Relaxed structures: ZrS3 on WTeSe

In the stack, the two sheets are strained by up to about 3% to share a cell.

The stack (S48Se15Te15W15Zr16), relaxed in r2SCAN+rVV10:
109
Lattice="10.2856 0 0 -5.1428 14.6763 0 0 0 26.8144" pbc="T T F"
Te 1.715 0.976 7.003
Te 5.143 0.975 7.003
Te 8.571 0.977 7.002
Te 0 3.908 6.997
Te 3.429 3.909 6.996
Te 6.858 3.908 6.998
Te -1.714 6.847 6.986
Te 1.716 6.846 6.989
Te 5.143 6.845 6.989
Te -3.428 9.785 6.991
Te -0.001 9.784 6.992
Te 3.429 9.786 6.989
Te -1.716 12.721 6.998
Te 1.713 12.72 7
Te 5.141 12.72 6.999
W -0.002 5.875 8.85
W 1.717 8.81 8.849
W 5.141 8.809 8.848
W -0.002 0.003 8.865
W 3.429 0.002 8.868
W 6.858 0.003 8.866
W 1.717 2.94 8.863
W 5.142 2.94 8.863
W 8.572 2.937 8.866
W 3.429 5.872 8.853
W 6.861 5.877 8.851
W -1.714 8.805 8.851
W -3.428 11.744 8.858
W -0.004 11.744 8.858
W 3.427 11.741 8.861
Se 1.712 0.978 10.486
Se 5.145 0.979 10.486
Se 8.572 0.976 10.49
Se 0.002 3.921 10.476
Se 3.43 3.917 10.482
Se 6.856 3.92 10.476
Se -1.712 6.847 10.47
Se 1.712 6.849 10.462
Se 5.145 6.85 10.463
Se 0.002 9.776 10.466
Se 3.431 9.776 10.473
Se 6.854 9.776 10.466
Se -1.716 12.712 10.484
Se 1.71 12.711 10.479
Se 5.143 12.712 10.479
S -0.011 2.914 13.921
S 2.05 2.926 13.896
S 5.141 2.928 13.896
S 7.203 2.915 13.912
S 0.003 6.595 13.894
S 2.064 6.591 13.93
S 5.123 6.591 13.942
S 7.185 6.594 13.894
S -3.079 10.269 13.926
S -0.017 10.271 13.937
S 2.044 10.265 13.893
S 5.144 10.263 13.894
S -3.091 13.927 13.895
S -0.006 13.927 13.901
S 2.056 13.937 13.904
S 5.133 13.943 13.913
Zr 1.031 1.088 15.47
Zr 6.167 1.088 15.467
Zr 1.024 4.756 15.471
Zr 6.171 4.756 15.473
Zr 1.026 8.428 15.473
Zr 6.17 8.429 15.473
Zr -4.12 12.099 15.469
Zr 1.028 12.1 15.472
S 3.6 1.086 16.376
S 8.742 1.085 16.378
S -1.545 4.757 16.376
S 3.597 4.754 16.379
S -1.544 8.423 16.378
S 3.599 8.426 16.378
S -1.545 12.094 16.379
S 3.598 12.092 16.377
S 1.031 2.924 17.334
S 6.172 2.923 17.334
S 1.024 6.593 17.335
S 6.172 6.593 17.336
S 1.031 10.26 17.336
S 6.171 10.261 17.335
S -4.115 13.931 17.334
S 1.027 13.932 17.334
Zr 3.602 2.92 18.239
Zr 8.745 2.919 18.238
Zr -1.544 6.589 18.241
Zr 3.599 6.589 18.239
Zr -1.541 10.259 18.238
Zr 3.602 10.259 18.24
Zr -1.543 13.928 18.24
Zr 3.599 13.928 18.24
S 2.575 1.087 19.808
S 4.637 1.083 19.8
S 7.717 1.087 19.808
S 9.78 1.083 19.799
S -0.509 4.753 19.8
S 2.572 4.752 19.806
S 4.634 4.754 19.799
S 7.715 4.751 19.806
S -2.57 8.424 19.804
S -0.508 8.423 19.799
S 2.573 8.423 19.804
S 4.635 8.422 19.799
S -2.571 12.093 19.807
S -0.509 12.093 19.801
S 2.572 12.093 19.807
S 4.634 12.094 19.801
